Relaxed structures from a DFT study of As substituting for Si at the Σ5 (001) twist grain boundary in diamond-cubic Si

They can include metastable forms and reference structures, such as a clean host or a free molecule. Learned potentials proposed many of the starting structures, and made any amorphous part.

A periodic cell (AsSi251, net moment 0.9 μB), relaxed in r2SCAN:
252
Lattice="8.6081 8.6081 0 -8.6081 8.6081 0 1.5371 -4.3035 33.903" pbc="T T T"
Si 1.14 3.513 0.18
Si 1.14 12.122 0.179
Si -6.319 10.159 0.419
Si 2.289 10.159 0.418
Si -2.649 10.709 0.689
Si 5.958 10.71 0.689
Si -1.782 5.956 0.912
Si -1.782 14.563 0.912
Si -3.616 7.391 1.308
Si 4.992 7.39 1.307
Si -7.922 8.694 1.305
Si 0.686 8.694 1.305
Si -5.45 5.955 1.698
Si 3.159 5.954 1.698
Si -4.582 10.708 1.921
Si 4.025 10.708 1.921
Si -0.912 1.556 2.19
Si -0.912 10.164 2.191
Si 0.241 3.515 2.431
Si 0.241 12.124 2.43
Si -6.942 7.289 2.925
Si 1.666 7.288 2.924
Si -1.32 5.188 3.048
Si -1.319 13.796 3.047
Si 3.608 4.064 3.059
Si -3.727 8.906 3.14
Si 4.881 8.906 3.14
Si 3.606 12.673 3.057
Si 1.775 3.251 4.254
Si -1.875 9.746 4.284
Si 6.732 9.745 4.282
Si 1.774 11.859 4.254
Si -3.238 4.719 4.36
Si 5.372 4.718 4.362
Si 0.054 6.455 4.382
Si 0.055 15.063 4.383
Si -5.383 8.114 4.462
Si 3.226 8.113 4.461
Si -6.131 9.992 5.639
Si 2.478 9.991 5.638
Si -2.549 2.941 5.689
Si -4.283 6.418 5.69
Si 4.326 6.417 5.69
Si -0.862 8.173 5.683
Si 7.745 8.174 5.682
Si -2.546 11.549 5.692
Si 0.889 4.774 5.778
Si 0.889 13.381 5.779
Si -2.594 7.329 7.039
Si 6.015 7.33 7.039
Si -4.338 10.761 7.018
Si 4.27 10.761 7.017
Si 0.828 0.486 7.059
Si -0.855 3.84 7.069
Si -5.974 5.579 7.095
Si 2.635 5.578 7.095
Si 0.83 9.092 7.059
Si -0.853 12.447 7.074
Si 3.445 3.853 8.435
Si -1.74 5.595 8.381
Si 6.868 5.596 8.383
Si -6.852 7.345 8.385
Si 1.757 7.343 8.387
Si -3.468 9.04 8.397
Si 5.142 9.041 8.397
Si 3.444 12.461 8.433
Si -0.025 2.154 8.481
Si -0.02 10.759 8.485
Si 0.011 6.458 9.706
Si 0.011 15.068 9.707
Si -1.768 1.268 9.805
Si 1.725 3.018 9.805
Si -3.456 4.757 9.758
Si 5.153 4.759 9.76
Si -5.155 8.18 9.792
Si 3.458 8.178 9.796
Si -1.767 9.876 9.805
Si 1.729 11.624 9.81
Si 2.576 1.284 11.145
Si -2.645 3.032 11.099
Si 0.843 4.773 11.121
Si -0.84 8.124 11.13
Si 7.771 8.128 11.132
Si -2.645 11.64 11.098
Si 0.841 13.379 11.12
Si -4.287 6.457 11.17
Si 4.329 6.459 11.178
Si 2.588 9.891 11.151
Si -0.896 3.836 12.414
Si -0.902 12.447 12.418
Si 0.853 0.437 12.511
Si 4.261 2.198 12.49
Si -6.073 5.668 12.502
Si 2.536 5.67 12.505
Si -2.49 7.221 12.544
Si 0.853 9.044 12.503
Si 4.275 10.799 12.505
Si 6.125 7.227 12.553
Si -3.256 9.1 13.703
Si 5.378 9.104 13.732
Si -0.061 2.155 13.811
Si 3.23 3.891 13.833
Si -0.05 10.764 13.804
Si 3.227 12.498 13.831
Si -1.79 5.36 13.933
Si 6.827 5.363 13.945
Si -6.744 7.472 13.912
Si 1.874 7.487 13.909
Si 1.318 3.417 15.149
Si -3.614 4.542 15.135
Si 4.997 4.541 15.136
Si -4.896 8.321 15.051
Si 3.73 8.31 15.059
Si 1.312 12.032 15.149
Si -1.71 9.965 15.213
Si -1.67 1.32 15.271
Si -0.269 5.071 15.761
Si -0.247 13.702 15.768
Si 0.909 -1.555 16.009
Si 0.93 6.995 15.996
Si -4.037 6.511 16.259
Si 4.575 6.504 16.279
Si -3.159 2.657 16.498
Si 5.435 2.652 16.507
Si -0.691 -0.085 16.893
Si 3.605 1.216 16.891
As -0.696 8.527 16.896
Si 3.62 9.823 16.891
Si 1.776 2.655 17.288
Si 1.79 11.259 17.279
Si -5.962 6.503 17.513
Si 2.649 6.512 17.532
Si -2.32 6.991 17.795
Si 6.315 7.056 17.78
Si -1.118 5.07 18.027
Si 7.468 5.095 18.019
Si 0.289 1.317 18.517
Si -2.702 3.417 18.64
Si 5.91 3.425 18.639
Si 0.332 9.964 18.574
Si 2.229 4.539 18.653
Si -5.112 8.312 18.724
Si 3.512 8.322 18.732
Si 2.226 13.145 18.651
Si 0.395 13.966 19.841
Si 0.403 5.357 19.855
Si -3.264 7.487 19.881
Si 5.357 7.474 19.877
Si -1.319 2.156 19.974
Si -4.618 3.887 19.957
Si 3.992 3.886 19.959
Si -1.332 10.763 19.979
Si 1.852 0.498 20.056
Si 1.88 9.103 20.084
Si 1.1 -1.382 21.224
Si 1.105 7.223 21.234
Si 2.95 2.188 21.296
Si -3.925 5.668 21.282
Si 4.685 5.667 21.283
Si -2.248 9.052 21.281
Si 6.363 9.054 21.275
Si 2.964 10.803 21.312
Si -0.479 3.83 21.377
Si -0.474 12.439 21.37
Si -0.55 -0.473 22.633
Si -5.72 6.456 22.608
Si 2.894 6.454 22.614
Si -0.549 8.134 22.637
Si 4.638 1.287 22.658
Si 1.265 3.03 22.709
Si -2.229 4.76 22.656
Si 6.381 4.758 22.655
Si 4.652 9.896 22.665
Si 1.265 11.638 22.709
Si 0.358 1.264 23.988
Si -3.104 3.028 24.011
Si 5.498 3.026 24.005
Si -6.52 4.759 24.045
Si 2.09 4.758 24.047
Si -1.39 6.456 24.036
Si 7.219 6.457 24.034
Si -4.856 8.171 23.995
Si 3.756 8.173 23.997
Si 0.358 9.873 23.988
Si -1.367 2.152 25.35
Si -1.372 10.758 25.346
Si 2.055 0.43 25.386
Si -4.807 3.877 25.405
Si 3.801 3.876 25.405
Si 0.344 5.604 25.375
Si 8.952 5.605 25.374
Si -3.13 7.311 25.358
Si 5.481 7.312 25.358
Si 2.056 9.038 25.385
Si 1.196 -1.299 26.734
Si -2.26 0.43 26.703
Si -0.512 3.877 26.725
Si 8.094 3.877 26.722
Si 1.197 7.309 26.733
Si -2.261 9.037 26.703
Si 2.912 2.156 26.763
Si -3.939 5.603 26.75
Si 4.67 5.603 26.751
Si 2.911 10.765 26.762
Si -0.548 -0.452 28.062
Si 4.65 1.28 28.104
Si 1.185 3.043 28.123
Si -2.213 4.742 28.113
Si 6.395 4.742 28.113
Si -5.679 6.457 28.073
Si 2.93 6.457 28.073
Si -0.549 8.155 28.061
Si 4.65 9.889 28.103
Si 1.183 11.65 28.12
Si 0.276 1.276 29.399
Si 0.276 9.884 29.398
Si 3.768 -0.454 29.452
Si -3.102 3.021 29.452
Si 5.506 3.02 29.452
Si -6.519 4.779 29.475
Si 2.091 4.779 29.476
Si -1.35 6.459 29.498
Si 7.259 6.459 29.498
Si 3.768 8.155 29.451
Si 2.017 0.474 30.733
Si 2.016 9.082 30.732
Si -1.412 2.116 30.809
Si 7.196 2.116 30.809
Si -4.822 3.86 30.833
Si 3.787 3.86 30.834
Si -3.144 7.246 30.823
Si 5.464 7.246 30.823
Si 0.437 -2.922 30.883
Si 0.437 5.686 30.883
Si -2.453 0.418 32.147
Si 2.857 2.149 32.133
Si -0.318 3.808 32.051
Si 8.29 3.808 32.051
Si -2.453 9.025 32.147
Si 2.857 10.757 32.132
Si -3.815 5.439 32.23
Si 4.793 5.439 32.23
Si 1.141 -1.052 32.261
Si 1.141 7.556 32.261
Si -1.967 4.601 33.377
Si 6.641 4.602 33.377
Si -0.692 -0.237 33.455
Si 4.236 0.882 33.464
Si -0.692 8.371 33.454
Si 4.236 9.491 33.463
Si 1.245 2.987 33.587
Si 1.245 11.594 33.587

A periodic cell (AsSi251), relaxed in r2SCAN:
252
Lattice="8.6081 8.6081 0 -8.6081 8.6081 0 1.5371 -4.3035 33.903" pbc="T T T"
Si 1.141 3.513 0.18
Si 1.141 12.12 0.18
Si -6.318 10.158 0.419
Si 2.29 10.158 0.419
Si -2.648 10.707 0.688
Si 5.961 10.706 0.689
Si -1.78 5.953 0.914
Si -1.78 14.561 0.913
Si -3.614 7.389 1.308
Si 4.994 7.389 1.309
Si -7.919 8.691 1.306
Si 0.689 8.692 1.306
Si -5.447 5.953 1.699
Si 3.161 5.952 1.7
Si -4.581 10.706 1.921
Si 4.028 10.705 1.922
Si -0.909 1.554 2.192
Si -0.91 10.162 2.191
Si 0.244 3.514 2.433
Si 0.243 12.122 2.432
Si -6.939 7.287 2.927
Si 1.669 7.287 2.927
Si -1.317 13.794 3.05
Si 3.611 4.062 3.059
Si -1.316 5.186 3.051
Si -3.725 8.905 3.141
Si 4.884 8.905 3.142
Si 3.612 12.671 3.059
Si 1.78 3.248 4.256
Si -1.874 9.744 4.283
Si 6.736 9.744 4.285
Si 1.78 11.857 4.254
Si -3.234 4.717 4.365
Si 5.374 4.717 4.364
Si 0.059 6.452 4.386
Si 0.058 15.06 4.385
Si -5.379 8.112 4.463
Si 3.23 8.11 4.463
Si -6.125 9.99 5.641
Si 2.484 9.99 5.638
Si -2.54 2.94 5.694
Si -4.28 6.417 5.693
Si 4.33 6.415 5.693
Si -0.86 8.172 5.682
Si 7.75 8.172 5.683
Si -2.543 11.547 5.693
Si 0.896 4.772 5.781
Si 0.895 13.379 5.779
Si -2.589 7.328 7.04
Si 6.02 7.327 7.04
Si -4.333 10.76 7.02
Si 4.277 10.759 7.018
Si 0.834 0.481 7.059
Si -0.845 3.838 7.074
Si -5.969 5.577 7.097
Si 2.641 5.577 7.1
Si 0.834 9.09 7.055
Si -0.848 12.445 7.071
Si 3.451 3.849 8.441
Si -1.734 5.595 8.383
Si 6.874 5.592 8.382
Si -6.846 7.342 8.389
Si 1.76 7.345 8.386
Si -3.465 9.038 8.397
Si 5.151 9.04 8.398
Si 3.453 12.46 8.432
Si -0.014 2.149 8.483
Si -0.014 10.757 8.481
Si 0.02 6.459 9.708
Si 0.012 15.065 9.709
Si -1.755 1.264 9.802
Si 1.731 3.016 9.813
Si -3.448 4.756 9.757
Si 5.163 4.761 9.761
Si -5.148 8.179 9.795
Si 3.461 8.173 9.79
Si -1.761 9.873 9.799
Si 1.736 11.623 9.802
Si -2.63 3.031 11.091
Si 0.843 4.771 11.124
Si -0.849 8.122 11.13
Si 7.779 8.127 11.135
Si 2.606 9.898 11.142
Si -2.648 11.628 11.094
Si 0.864 13.38 11.118
Si 2.586 1.28 11.153
Si -4.277 6.456 11.17
Si 4.33 6.459 11.175
Si -0.895 3.835 12.417
Si -0.92 12.501 12.389
Si 0.858 0.437 12.513
Si 4.271 2.197 12.502
Si -6.061 5.673 12.504
Si 2.538 5.675 12.496
Si 6.123 7.23 12.545
Si 0.892 8.995 12.47
Si 4.292 10.797 12.496
Si -2.487 7.212 12.555
Si -3.242 9.098 13.711
Si 5.382 9.104 13.734
Si -0.058 2.155 13.812
Si 3.227 3.898 13.832
As -0.06 10.762 13.81
Si 3.236 12.491 13.815
Si -1.79 5.352 13.942
Si -6.735 7.475 13.914
Si 1.879 7.467 13.928
Si 6.818 5.378 13.954
Si 1.313 3.424 15.149
Si -3.622 4.54 15.144
Si 4.987 4.553 15.139
Si -4.881 8.311 15.059
Si 3.73 8.315 15.059
Si 1.333 12.083 15.175
Si -1.668 1.323 15.272
Si -1.721 9.892 15.296
Si -0.257 5.086 15.767
Si -0.266 13.717 15.778
Si 0.91 -1.548 16.009
Si 0.905 7.042 16.01
Si -4.031 6.508 16.278
Si 4.578 6.514 16.282
Si -3.162 2.655 16.502
Si 5.436 2.675 16.509
Si -0.692 -0.079 16.896
Si 3.614 1.219 16.891
Si -0.678 8.519 16.904
Si 3.615 9.824 16.892
Si 1.78 2.659 17.286
Si 1.777 11.251 17.291
Si -5.962 6.514 17.513
Si 2.645 6.509 17.515
Si -2.295 7.056 17.78
Si 6.313 7.066 17.785
Si -1.142 5.095 18.024
Si 7.458 5.102 18.036
Si 0.289 1.324 18.516
Si 0.284 9.93 18.527
Si -2.703 3.425 18.64
Si 5.904 3.428 18.65
Si 2.222 13.155 18.644
Si 2.225 4.545 18.651
Si -5.107 8.316 18.729
Si 3.496 8.314 18.728
Si 0.393 5.359 19.847
Si 0.394 13.968 19.848
Si -3.259 7.477 19.874
Si 5.346 7.48 19.877
Si -1.324 2.16 19.971
Si -4.625 3.887 19.954
Si 3.982 3.89 19.963
Si -1.327 10.767 19.979
Si 1.851 0.502 20.054
Si 1.851 9.107 20.059
Si 1.099 -1.377 21.224
Si 1.097 7.227 21.226
Si 2.944 2.191 21.3
Si -3.932 5.668 21.278
Si 4.678 5.671 21.283
Si -2.254 9.053 21.276
Si 6.356 9.058 21.273
Si 2.944 10.8 21.299
Si -0.482 3.832 21.373
Si -0.481 12.442 21.376
Si -0.556 -0.471 22.631
Si -5.723 6.457 22.608
Si 2.884 6.457 22.61
Si -0.555 8.136 22.633
Si 4.636 1.286 22.656
Si 1.257 3.031 22.71
Si -2.235 4.76 22.652
Si 6.375 4.761 22.655
Si 4.637 9.895 22.655
Si 1.259 11.639 22.71
Si 0.352 1.264 23.988
Si -3.114 3.027 24.003
Si 5.494 3.026 24.003
Si -6.524 4.76 24.045
Si 2.084 4.759 24.046
Si -1.396 6.457 24.032
Si 7.215 6.459 24.033
Si -4.86 8.172 23.995
Si 3.749 8.173 23.994
Si 0.352 9.872 23.988
Si -1.377 2.15 25.346
Si -1.376 10.758 25.346
Si 2.05 0.429 25.386
Si -4.812 3.877 25.404
Si 3.796 3.877 25.404
Si 0.338 5.605 25.373
Si 8.947 5.606 25.373
Si -3.134 7.311 25.357
Si 5.474 7.312 25.357
Si 2.05 9.038 25.386
Si 1.193 -1.299 26.734
Si -2.265 0.429 26.703
Si -0.519 3.877 26.722
Si 8.09 3.877 26.722
Si 4.666 5.603 26.75
Si 1.192 7.309 26.733
Si -2.265 9.037 26.703
Si 2.908 2.156 26.761
Si -3.942 5.603 26.75
Si 2.908 10.765 26.762
Si -0.552 -0.453 28.062
Si 4.646 1.28 28.104
Si 1.18 3.042 28.12
Si -2.216 4.742 28.113
Si 6.392 4.742 28.113
Si -5.682 6.456 28.074
Si 2.926 6.456 28.073
Si -0.552 8.155 28.062
Si 4.646 9.888 28.104
Si 1.18 11.65 28.12
Si 0.274 1.275 29.398
Si 0.274 9.883 29.398
Si 3.766 -0.454 29.453
Si -3.104 3.02 29.452
Si 5.504 3.019 29.452
Si -6.521 4.778 29.475
Si 2.088 4.778 29.475
Si -1.352 6.458 29.498
Si 7.256 6.458 29.498
Si 3.766 8.154 29.452
Si 2.014 0.473 30.733
Si 2.015 9.082 30.733
Si -1.413 2.115 30.809
Si 7.195 2.115 30.809
Si -4.823 3.859 30.834
Si 3.785 3.859 30.834
Si -3.146 7.245 30.824
Si 5.462 7.245 30.824
Si 0.435 -2.923 30.883
Si 0.435 5.685 30.883
Si -2.453 0.416 32.148
Si 2.857 2.148 32.133
Si -0.318 3.806 32.052
Si 8.29 3.806 32.051
Si -2.453 9.025 32.148
Si 2.857 10.756 32.133
Si -3.815 5.437 32.23
Si 4.793 5.437 32.23
Si 1.141 -1.053 32.262
Si 1.141 7.555 32.262
Si -1.967 4.599 33.378
Si 6.642 4.599 33.378
Si -0.692 -0.239 33.456
Si 4.236 0.881 33.464
Si -0.692 8.37 33.455
Si 4.236 9.49 33.464
Si 1.246 2.985 33.588
Si 1.246 11.593 33.588

A periodic cell (AsSi251, net moment 0.4 μB), relaxed in r2SCAN:
252
Lattice="8.6081 8.6081 0 -8.6081 8.6081 0 1.5371 -4.3035 33.903" pbc="T T T"
Si 1.141 3.513 0.179
Si 1.141 12.121 0.179
Si -6.319 10.158 0.419
Si 2.29 10.159 0.419
Si -2.648 10.708 0.689
Si 5.96 10.708 0.689
Si -1.781 5.954 0.913
Si -1.781 14.562 0.913
Si -3.615 7.39 1.308
Si 4.993 7.39 1.308
Si -7.921 8.693 1.306
Si 0.688 8.693 1.305
Si -5.448 5.954 1.699
Si 3.16 5.954 1.698
Si -4.581 10.706 1.922
Si 4.027 10.707 1.922
Si -0.911 1.556 2.191
Si -0.91 10.164 2.191
Si 0.243 3.516 2.432
Si 0.243 12.124 2.432
Si -6.939 7.289 2.927
Si 1.669 7.289 2.926
Si -1.317 5.188 3.049
Si -1.316 13.797 3.049
Si 3.611 4.064 3.059
Si -3.724 8.906 3.141
Si 4.884 8.906 3.141
Si 3.611 12.672 3.06
Si 1.778 3.251 4.255
Si -1.872 9.746 4.285
Si 6.735 9.747 4.285
Si 1.779 11.859 4.256
Si -3.233 4.719 4.364
Si 5.375 4.719 4.363
Si 0.058 6.455 4.384
Si 0.058 15.063 4.385
Si -5.378 8.113 4.464
Si 3.229 8.113 4.463
Si -6.125 9.992 5.64
Si 2.483 9.992 5.641
Si -2.542 2.942 5.695
Si -4.278 6.419 5.695
Si 4.33 6.418 5.691
Si -0.857 8.174 5.684
Si 7.751 8.175 5.684
Si -2.542 11.55 5.693
Si 0.894 4.775 5.78
Si 0.895 13.383 5.781
Si -2.587 7.33 7.043
Si 6.019 7.331 7.04
Si -4.332 10.762 7.02
Si 4.274 10.764 7.022
Si 0.835 0.486 7.061
Si -0.846 3.84 7.075
Si -5.968 5.58 7.1
Si 2.639 5.58 7.097
Si 0.834 9.094 7.061
Si -0.847 12.448 7.074
Si 3.45 3.854 8.435
Si -1.73 5.596 8.386
Si 6.875 5.598 8.381
Si -6.844 7.347 8.391
Si 1.762 7.344 8.389
Si -3.461 9.041 8.399
Si 5.149 9.043 8.398
Si 3.448 12.463 8.44
Si -0.013 2.153 8.487
Si -0.014 10.761 8.487
Si 0.02 6.461 9.713
Si 0.016 15.069 9.71
Si -1.76 1.271 9.806
Si 1.737 3.017 9.815
Si -3.448 4.762 9.76
Si 5.159 4.762 9.755
Si -5.143 8.182 9.799
Si 3.461 8.183 9.795
Si -1.761 9.876 9.807
Si 1.733 11.625 9.817
Si -2.634 3.037 11.097
Si 0.851 4.771 11.127
Si -0.835 8.126 11.135
Si 7.783 8.131 11.134
Si -2.64 11.644 11.092
Si 0.846 13.386 11.127
Si 2.59 1.285 11.158
Si -4.275 6.457 11.176
Si 4.335 6.461 11.17
Si 2.589 9.891 11.155
Si -0.89 3.838 12.418
Si -0.901 12.445 12.415
Si 0.863 0.439 12.516
Si 4.295 2.181 12.503
Si -6.064 5.67 12.505
Si 2.547 5.688 12.504
Si 6.121 7.244 12.547
Si 0.855 9.048 12.508
Si 4.28 10.809 12.498
Si -2.48 7.215 12.553
Si -3.224 9.095 13.729
Si 5.387 9.123 13.727
Si -0.047 2.16 13.811
Si 3.202 3.873 13.803
Si -0.057 10.768 13.809
Si 3.237 12.5 13.83
Si -1.783 5.358 13.939
Si 6.881 5.404 13.931
Si -6.732 7.472 13.912
Si 1.865 7.479 13.914
Si 3.718 8.338 15.034
Si -3.611 4.544 15.139
As 5 4.553 15.149
Si -4.877 8.303 15.053
Si 1.324 12.025 15.146
Si 1.313 3.427 15.168
Si -1.662 1.331 15.272
Si -1.664 9.919 15.26
Si -0.255 5.095 15.767
Si -0.226 13.7 15.779
Si 0.916 -1.549 16.01
Si 0.902 7.053 16.004
Si -4.029 6.503 16.278
Si 4.568 6.573 16.294
Si -3.161 2.657 16.5
Si -3.154 11.187 16.544
Si -0.684 -0.079 16.888
Si 3.594 1.193 16.892
Si -0.698 8.524 16.897
Si 3.616 9.825 16.887
Si 1.78 2.652 17.298
Si 1.779 11.257 17.285
Si -5.963 6.5 17.512
Si 2.632 6.498 17.51
Si -2.295 7.053 17.78
Si 6.332 7.06 17.78
Si -1.142 5.092 18.024
Si 7.468 5.093 18.019
Si 0.283 1.318 18.52
Si 0.288 9.926 18.512
Si -2.703 3.424 18.639
Si 5.901 3.434 18.648
Si 2.222 13.145 18.647
Si 2.224 4.541 18.656
Si -5.116 8.298 18.732
Si 3.497 8.307 18.719
Si 0.392 5.36 19.846
Si 0.395 13.965 19.845
Si -3.26 7.472 19.873
Si 5.347 7.473 19.869
Si -1.328 2.157 19.972
Si -4.624 3.886 19.955
Si 3.981 3.886 19.966
Si -1.322 10.765 19.968
Si 1.848 0.498 20.055
Si 1.849 9.103 20.05
Si 1.095 -1.381 21.224
Si 1.097 7.225 21.224
Si 2.943 2.186 21.3
Si -3.931 5.666 21.28
Si 4.678 5.668 21.282
Si -2.255 9.054 21.267
Si 6.354 9.053 21.269
Si 2.944 10.794 21.292
Si -0.483 3.831 21.371
Si -0.484 12.441 21.371
Si -0.559 -0.474 22.63
Si -5.724 6.454 22.607
Si 2.884 6.455 22.608
Si -0.557 8.136 22.628
Si 4.636 1.284 22.654
Si 1.256 3.029 22.708
Si -2.234 4.758 22.651
Si 6.374 4.759 22.654
Si 4.634 9.891 22.651
Si 1.258 11.636 22.704
Si 0.349 1.262 23.985
Si -3.115 3.023 23.999
Si 5.492 3.024 24.002
Si -6.526 4.756 24.041
Si 2.083 4.758 24.043
Si -1.396 6.457 24.03
Si 7.213 6.456 24.032
Si -4.86 8.17 23.992
Si 3.748 8.171 23.993
Si 0.351 9.872 23.984
Si -1.378 2.149 25.344
Si -1.377 10.757 25.343
Si 2.048 0.428 25.382
Si -4.812 3.875 25.4
Si 3.795 3.876 25.402
Si 0.337 5.605 25.37
Si 8.947 5.603 25.371
Si -3.135 7.31 25.355
Si 5.473 7.31 25.356
Si 2.049 9.036 25.383
Si 1.192 -1.301 26.731
Si -2.266 0.428 26.702
Si -0.52 3.876 26.719
Si 8.089 3.875 26.72
Si -3.943 5.601 26.747
Si 4.665 5.602 26.749
Si 1.191 7.308 26.731
Si -2.266 9.036 26.701
Si 2.906 2.155 26.759
Si 2.906 10.763 26.759
Si -0.553 -0.454 28.06
Si 4.645 1.279 28.101
Si 1.178 3.041 28.118
Si -2.218 4.741 28.111
Si 6.39 4.741 28.111
Si -5.683 6.455 28.071
Si 2.925 6.456 28.071
Si -0.553 8.154 28.06
Si 4.645 9.887 28.102
Si 1.179 11.649 28.119
Si 3.765 -0.455 29.45
Si 0.273 1.274 29.397
Si 0.273 9.882 29.397
Si -3.106 3.019 29.45
Si 5.502 3.019 29.451
Si -6.522 4.778 29.474
Si 2.086 4.777 29.474
Si -1.353 6.457 29.496
Si 7.255 6.458 29.496
Si 3.764 8.153 29.451
Si 2.014 0.473 30.732
Si 2.014 9.081 30.732
Si -1.414 2.115 30.808
Si 7.194 2.115 30.808
Si -4.824 3.859 30.832
Si 3.784 3.859 30.832
Si -3.147 7.245 30.823
Si 5.461 7.245 30.822
Si 0.434 -2.923 30.882
Si 0.434 5.685 30.882
Si -2.454 0.417 32.147
Si 2.856 2.148 32.132
Si -0.319 3.806 32.051
Si 8.289 3.806 32.051
Si -2.453 9.024 32.147
Si 2.856 10.756 32.133
Si -3.817 5.438 32.229
Si 4.792 5.438 32.229
Si 1.141 -1.053 32.261
Si 1.14 7.555 32.261
Si -1.968 4.6 33.377
Si 6.64 4.6 33.377
Si -0.693 -0.238 33.454
Si 4.236 0.882 33.463
Si -0.693 8.37 33.455
Si 4.236 9.491 33.464
Si 1.245 2.986 33.587
Si 1.245 11.594 33.587
